Relaxed structures from a DFT study of SiH3Cl adsorbed on Ni/Si-terminated NiSi(111) precovered with 2.6 Si per nm²

They can include metastable forms and reference structures, such as a clean host or a free molecule. Learned potentials proposed many of the starting structures, and made any amorphous part.

A slab (ClH3Ni42Si52), relaxed in rev-vdW-DF2 with the first 51 atoms held:
98
Lattice="12.2077 0 0 -3.6401 9.4845 0 0 0 27.5" pbc="T T F"
Si 10.925 0.632 6
Si 5.643 3.794 6
Si 0.36 6.955 6
Ni 10.224 2.833 6.214
Ni 4.942 5.995 6.214
Ni -0.341 9.156 6.214
Si 5.426 0.475 6.349
Si 0.144 3.637 6.349
Si 7.069 6.798 6.349
Si 1.746 1.488 6.425
Si 8.671 4.65 6.425
Si 3.389 7.811 6.425
Ni 3.874 2.291 6.56
Ni -1.409 5.453 6.56
Ni 5.516 8.614 6.56
Si 8.455 1.331 6.774
Si 3.172 4.492 6.774
Si -2.11 7.654 6.774
Ni 6.365 2.25 7.511
Ni 1.083 5.412 7.511
Ni 8.008 8.573 7.511
Ni -0.119 1.743 7.78
Ni 6.806 4.905 7.78
Ni 1.523 8.066 7.78
Si 9.998 2.662 8.517
Si 4.716 5.824 8.517
Si -0.567 8.985 8.517
Ni 2.372 1.702 8.731
Ni 9.297 4.863 8.731
Ni 4.015 8.025 8.731
Si 6.102 0.357 8.942
Si 4.499 2.505 8.866
Si 0.82 3.518 8.942
Si -0.783 5.667 8.866
Si 7.745 6.68 8.942
Si 6.142 8.828 8.866
Ni 8.229 1.16 9.077
Ni 2.947 4.321 9.077
Ni -2.336 7.483 9.077
Si 0.603 0.2 9.291
Si 7.528 3.361 9.291
Si 2.246 6.522 9.291
Ni 10.721 1.119 10.028
Ni 5.438 4.28 10.028
Ni 0.156 7.441 10.028
Ni 4.236 0.612 10.296
Ni -1.046 3.773 10.296
Ni 5.879 6.934 10.296
Si 2.147 1.531 11.033
Si 9.072 4.692 11.033
Si 3.789 7.854 11.033
Ni 6.74 0.564 11.23
Ni 1.46 3.725 11.228
Ni 8.384 6.886 11.229
Si 8.871 1.351 11.421
Si 5.189 2.382 11.436
Si 3.592 4.515 11.433
Si -0.094 5.542 11.436
Si -1.692 7.672 11.431
Si 6.832 8.704 11.436
Ni 0.387 0.018 11.608
Ni 7.312 3.181 11.609
Ni 2.028 6.341 11.608
Si -0.308 2.229 11.791
Si 6.612 5.392 11.796
Si 1.331 8.552 11.796
Ni 9.789 3.144 12.544
Ni 4.499 6.313 12.561
Ni -0.781 9.469 12.553
Ni 3.332 2.549 12.809
Ni -1.952 5.709 12.81
Ni 4.975 8.873 12.811
Si 1.267 3.481 13.549
Si 6.559 0.327 13.551
Si 8.203 6.648 13.554
Ni 5.727 2.454 13.721
Ni 0.439 5.612 13.722
Ni 7.369 8.778 13.72
Si 9.597 1.181 14.001
Ni -0.438 1.803 13.987
Si 7.888 2.919 13.988
Si 4.32 4.336 14.026
Ni 6.493 4.964 13.995
Si 2.597 6.056 13.994
Si -0.965 7.5 14.024
Ni 1.212 8.123 13.994
Si -2.679 9.237 13.993
Si 4.201 0.849 14.338
Si -1.092 4.012 14.339
Si 5.847 7.172 14.344
Si 2.032 1.674 14.898
Si 8.948 4.841 14.915
Si 3.674 7.978 14.87
H 7.371 8.552 17.094
H -0.514 1.409 17.318
Cl 8.821 0.957 17.416
Si 10.77 0.351 17.808
H 10.885 0.177 19.28

A slab (ClH3Ni42Si52), relaxed in rev-vdW-DF2 with the first 51 atoms held:
98
Lattice="12.2077 0 0 -3.6401 9.4845 0 0 0 27.5" pbc="T T F"
Si 10.925 0.632 6
Si 5.643 3.794 6
Si 0.36 6.955 6
Ni 10.224 2.833 6.214
Ni 4.942 5.995 6.214
Ni -0.341 9.156 6.214
Si 5.426 0.475 6.349
Si 0.144 3.637 6.349
Si 7.069 6.798 6.349
Si 1.746 1.488 6.425
Si 8.671 4.65 6.425
Si 3.389 7.811 6.425
Ni 3.874 2.291 6.56
Ni -1.409 5.453 6.56
Ni 5.516 8.614 6.56
Si 8.455 1.331 6.774
Si 3.172 4.492 6.774
Si -2.11 7.654 6.774
Ni 6.365 2.25 7.511
Ni 1.083 5.412 7.511
Ni 8.008 8.573 7.511
Ni -0.119 1.743 7.78
Ni 6.806 4.905 7.78
Ni 1.523 8.066 7.78
Si 9.998 2.662 8.517
Si 4.716 5.824 8.517
Si -0.567 8.985 8.517
Ni 2.372 1.702 8.731
Ni 9.297 4.863 8.731
Ni 4.015 8.025 8.731
Si 6.102 0.357 8.942
Si 4.499 2.505 8.866
Si 0.82 3.518 8.942
Si -0.783 5.667 8.866
Si 7.745 6.68 8.942
Si 6.142 8.828 8.866
Ni 8.229 1.16 9.077
Ni 2.947 4.321 9.077
Ni -2.336 7.483 9.077
Si 0.603 0.2 9.291
Si 7.528 3.361 9.291
Si 2.246 6.522 9.291
Ni 10.721 1.119 10.028
Ni 5.438 4.28 10.028
Ni 0.156 7.441 10.028
Ni 4.236 0.612 10.296
Ni -1.046 3.773 10.296
Ni 5.879 6.934 10.296
Si 2.147 1.531 11.033
Si 9.072 4.692 11.033
Si 3.789 7.854 11.033
Ni 6.742 0.564 11.228
Ni 1.46 3.725 11.228
Ni 8.385 6.886 11.227
Si 8.874 1.353 11.429
Si 5.19 2.381 11.436
Si 3.592 4.512 11.431
Si -0.092 5.542 11.435
Si -1.691 7.673 11.431
Si 6.833 8.704 11.432
Ni 0.388 0.018 11.607
Ni 7.312 3.18 11.609
Ni 2.03 6.341 11.609
Si -0.31 2.23 11.793
Si 6.615 5.392 11.795
Si 1.331 8.552 11.793
Ni 9.785 3.148 12.556
Ni 4.503 6.308 12.554
Ni -0.779 9.469 12.552
Ni 3.334 2.548 12.809
Ni -1.948 5.709 12.808
Ni 4.976 8.871 12.807
Si 6.556 0.321 13.549
Si 1.276 3.483 13.55
Si 8.203 6.65 13.547
Ni 5.727 2.451 13.721
Ni 0.446 5.613 13.72
Ni 7.37 8.778 13.711
Si 9.602 1.176 14.014
Ni -0.432 1.8 13.989
Si 7.885 2.906 13.996
Si 4.321 4.338 14.024
Ni 6.497 4.963 13.994
Si 2.604 6.07 13.996
Si -0.965 7.499 14.024
Ni 1.21 8.123 13.991
Si -2.679 9.229 13.994
Si 4.2 0.848 14.339
Si -1.079 4.011 14.341
Si 5.848 7.172 14.337
Si 2.03 1.669 14.898
Si 8.957 4.829 14.887
Si 3.677 7.992 14.893
H 9.647 0.051 17.161
H -0.505 1.373 17.307
Cl 8.457 7.978 17.378
Si 10.973 0.183 17.823
H 10.826 0.247 19.301

A slab (ClH3Ni42Si52), relaxed in rev-vdW-DF2 with the first 51 atoms held:
98
Lattice="12.2077 0 0 -3.6401 9.4845 0 0 0 27.5" pbc="T T F"
Si 10.925 0.632 6
Si 5.643 3.794 6
Si 0.36 6.955 6
Ni 10.224 2.833 6.214
Ni 4.942 5.995 6.214
Ni -0.341 9.156 6.214
Si 5.426 0.475 6.349
Si 0.144 3.637 6.349
Si 7.069 6.798 6.349
Si 1.746 1.488 6.425
Si 8.671 4.65 6.425
Si 3.389 7.811 6.425
Ni 3.874 2.291 6.56
Ni -1.409 5.453 6.56
Ni 5.516 8.614 6.56
Si 8.455 1.331 6.774
Si 3.172 4.492 6.774
Si -2.11 7.654 6.774
Ni 6.365 2.25 7.511
Ni 1.083 5.412 7.511
Ni 8.008 8.573 7.511
Ni -0.119 1.743 7.78
Ni 6.806 4.905 7.78
Ni 1.523 8.066 7.78
Si 9.998 2.662 8.517
Si 4.716 5.824 8.517
Si -0.567 8.985 8.517
Ni 2.372 1.702 8.731
Ni 9.297 4.863 8.731
Ni 4.015 8.025 8.731
Si 6.102 0.357 8.942
Si 4.499 2.505 8.866
Si 0.82 3.518 8.942
Si -0.783 5.667 8.866
Si 7.745 6.68 8.942
Si 6.142 8.828 8.866
Ni 8.229 1.16 9.077
Ni 2.947 4.321 9.077
Ni -2.336 7.483 9.077
Si 0.603 0.2 9.291
Si 7.528 3.361 9.291
Si 2.246 6.522 9.291
Ni 10.721 1.119 10.028
Ni 5.438 4.28 10.028
Ni 0.156 7.441 10.028
Ni 4.236 0.612 10.296
Ni -1.046 3.773 10.296
Ni 5.879 6.934 10.296
Si 2.147 1.531 11.033
Si 9.072 4.692 11.033
Si 3.789 7.854 11.033
Ni 6.743 0.564 11.228
Ni 1.46 3.725 11.227
Ni 8.384 6.887 11.228
Si 8.875 1.351 11.431
Si 5.191 2.381 11.435
Si 3.592 4.512 11.431
Si -0.092 5.543 11.432
Si -1.692 7.675 11.428
Si 6.833 8.704 11.436
Ni 0.387 0.018 11.609
Ni 7.313 3.179 11.609
Ni 2.031 6.341 11.607
Si -0.31 2.23 11.795
Si 6.614 5.39 11.794
Si 1.333 8.553 11.793
Ni 9.786 3.147 12.555
Ni 4.503 6.308 12.552
Ni -0.78 9.47 12.556
Ni 3.335 2.547 12.808
Ni -1.95 5.71 12.807
Ni 4.976 8.871 12.809
Si 6.558 0.321 13.549
Si 1.278 3.488 13.548
Si 8.199 6.645 13.549
Ni 5.728 2.452 13.72
Ni 0.445 5.616 13.711
Ni 7.369 8.774 13.721
Si 9.604 1.177 14.024
Ni -0.428 1.801 13.994
Si 7.887 2.908 13.996
Si 4.318 4.337 14.023
Ni 6.493 4.962 13.991
Si 2.604 6.068 13.994
Si -0.963 7.499 14.014
Ni 1.211 8.124 13.989
Si -2.68 9.23 13.996
Si 4.203 0.849 14.341
Si -1.078 4.01 14.338
Si 5.842 7.171 14.339
Si 2.032 1.669 14.889
Si 8.959 4.831 14.892
Si 3.672 7.993 14.898
H -0.922 6.35 17.161
H 1.08 7.754 17.296
Cl 1.589 4.893 17.381
Si 0.4 6.538 17.819
H 0.252 6.603 19.297

A slab (ClH3Ni42Si52), relaxed in rev-vdW-DF2 with the first 51 atoms held:
98
Lattice="12.2077 0 0 -3.6401 9.4845 0 0 0 27.5" pbc="T T F"
Si 10.925 0.632 6
Si 5.643 3.794 6
Si 0.36 6.955 6
Ni 10.224 2.833 6.214
Ni 4.942 5.995 6.214
Ni -0.341 9.156 6.214
Si 5.426 0.475 6.349
Si 0.144 3.637 6.349
Si 7.069 6.798 6.349
Si 1.746 1.488 6.425
Si 8.671 4.65 6.425
Si 3.389 7.811 6.425
Ni 3.874 2.291 6.56
Ni -1.409 5.453 6.56
Ni 5.516 8.614 6.56
Si 8.455 1.331 6.774
Si 3.172 4.492 6.774
Si -2.11 7.654 6.774
Ni 6.365 2.25 7.511
Ni 1.083 5.412 7.511
Ni 8.008 8.573 7.511
Ni -0.119 1.743 7.78
Ni 6.806 4.905 7.78
Ni 1.523 8.066 7.78
Si 9.998 2.662 8.517
Si 4.716 5.824 8.517
Si -0.567 8.985 8.517
Ni 2.372 1.702 8.731
Ni 9.297 4.863 8.731
Ni 4.015 8.025 8.731
Si 6.102 0.357 8.942
Si 4.499 2.505 8.866
Si 0.82 3.518 8.942
Si -0.783 5.667 8.866
Si 7.745 6.68 8.942
Si 6.142 8.828 8.866
Ni 8.229 1.16 9.077
Ni 2.947 4.321 9.077
Ni -2.336 7.483 9.077
Si 0.603 0.2 9.291
Si 7.528 3.361 9.291
Si 2.246 6.522 9.291
Ni 10.721 1.119 10.028
Ni 5.438 4.28 10.028
Ni 0.156 7.441 10.028
Ni 4.236 0.612 10.296
Ni -1.046 3.773 10.296
Ni 5.879 6.934 10.296
Si 2.147 1.531 11.033
Si 9.072 4.692 11.033
Si 3.789 7.854 11.033
Ni 6.742 0.563 11.225
Ni 1.462 3.725 11.226
Ni 8.385 6.886 11.228
Si 8.873 1.35 11.427
Si 5.19 2.382 11.433
Si 3.593 4.516 11.433
Si -0.092 5.542 11.435
Si -1.69 7.673 11.432
Si 6.834 8.704 11.434
Ni 0.389 0.018 11.609
Ni 7.313 3.18 11.607
Ni 2.029 6.341 11.609
Si -0.309 2.229 11.791
Si 6.612 5.391 11.795
Si 1.331 8.553 11.795
Ni 9.787 3.144 12.549
Ni 4.5 6.314 12.565
Ni -0.78 9.47 12.556
Ni 3.335 2.548 12.807
Ni -1.949 5.707 12.809
Ni 4.979 8.87 12.809
Si 6.56 0.326 13.542
Si 1.272 3.48 13.544
Si 8.204 6.641 13.549
Ni 5.729 2.452 13.714
Ni 0.442 5.61 13.721
Ni 7.374 8.771 13.718
Si 9.606 1.176 14.006
Ni -0.428 1.798 13.988
Si 7.889 2.907 13.994
Si 4.324 4.333 14.027
Ni 6.498 4.96 13.993
Si 2.599 6.05 13.995
Si -0.96 7.498 14.023
Ni 1.218 8.121 13.994
Si -2.677 9.228 13.997
Si 4.206 0.847 14.341
Si -1.085 4.007 14.338
Si 5.853 7.169 14.348
Si 2.035 1.669 14.889
Si 8.953 4.831 14.905
Si 3.676 7.976 14.859
H 5.881 9.457 17.194
Cl 7.063 1.511 17.375
H 9.83 2.395 17.395
Si 9.058 1.216 17.869
H 9.145 1.081 19.347

A slab (ClH3Ni42Si52), relaxed in rev-vdW-DF2 with the first 51 atoms held:
98
Lattice="12.2077 0 0 -3.6401 9.4845 0 0 0 27.5" pbc="T T F"
Si 10.925 0.632 6
Si 5.643 3.794 6
Si 0.36 6.955 6
Ni 10.224 2.833 6.214
Ni 4.942 5.995 6.214
Ni -0.341 9.156 6.214
Si 5.426 0.475 6.349
Si 0.144 3.637 6.349
Si 7.069 6.798 6.349
Si 1.746 1.488 6.425
Si 8.671 4.65 6.425
Si 3.389 7.811 6.425
Ni 3.874 2.291 6.56
Ni -1.409 5.453 6.56
Ni 5.516 8.614 6.56
Si 8.455 1.331 6.774
Si 3.172 4.492 6.774
Si -2.11 7.654 6.774
Ni 6.365 2.25 7.511
Ni 1.083 5.412 7.511
Ni 8.008 8.573 7.511
Ni -0.119 1.743 7.78
Ni 6.806 4.905 7.78
Ni 1.523 8.066 7.78
Si 9.998 2.662 8.517
Si 4.716 5.824 8.517
Si -0.567 8.985 8.517
Ni 2.372 1.702 8.731
Ni 9.297 4.863 8.731
Ni 4.015 8.025 8.731
Si 6.102 0.357 8.942
Si 4.499 2.505 8.866
Si 0.82 3.518 8.942
Si -0.783 5.667 8.866
Si 7.745 6.68 8.942
Si 6.142 8.828 8.866
Ni 8.229 1.16 9.077
Ni 2.947 4.321 9.077
Ni -2.336 7.483 9.077
Si 0.603 0.2 9.291
Si 7.528 3.361 9.291
Si 2.246 6.522 9.291
Ni 10.721 1.119 10.028
Ni 5.438 4.28 10.028
Ni 0.156 7.441 10.028
Ni 4.236 0.612 10.296
Ni -1.046 3.773 10.296
Ni 5.879 6.934 10.296
Si 2.147 1.531 11.033
Si 9.072 4.692 11.033
Si 3.789 7.854 11.033
Ni 6.743 0.564 11.228
Ni 1.458 3.725 11.229
Ni 8.383 6.887 11.23
Si 8.874 1.353 11.432
Si 5.189 2.38 11.436
Si 3.591 4.511 11.431
Si -0.093 5.542 11.436
Si -1.694 7.674 11.421
Si 6.831 8.705 11.436
Ni 0.387 0.019 11.609
Ni 7.311 3.179 11.608
Ni 2.03 6.341 11.608
Si -0.313 2.231 11.796
Si 6.614 5.391 11.796
Si 1.334 8.552 11.79
Ni -0.776 9.467 12.544
Ni 9.782 3.151 12.56
Ni 4.502 6.307 12.553
Ni 3.331 2.547 12.81
Ni -1.95 5.712 12.811
Ni 4.974 8.871 12.809
Si 6.55 0.32 13.549
Si 1.278 3.486 13.554
Si 8.201 6.65 13.552
Ni 5.722 2.451 13.722
Ni 0.444 5.616 13.72
Ni 7.37 8.777 13.721
Si 9.603 1.174 14.026
Ni -0.432 1.803 13.995
Si 7.88 2.896 13.994
Si 4.318 4.339 14.025
Ni 6.495 4.962 13.994
Si 2.603 6.076 13.992
Si -0.968 7.504 14.002
Ni 1.204 8.126 13.987
Si -2.677 9.242 13.988
Si 4.191 0.85 14.339
Si -1.078 4.011 14.342
Si 5.843 7.172 14.337
Si 2.023 1.679 14.915
Si 8.956 4.817 14.872
Si 3.674 7.997 14.898
H 0.462 5.317 17.064
H 1.199 7.639 17.305
Cl -1.682 7.252 17.431
Si 0.257 6.597 17.794
H 0.387 6.403 19.263
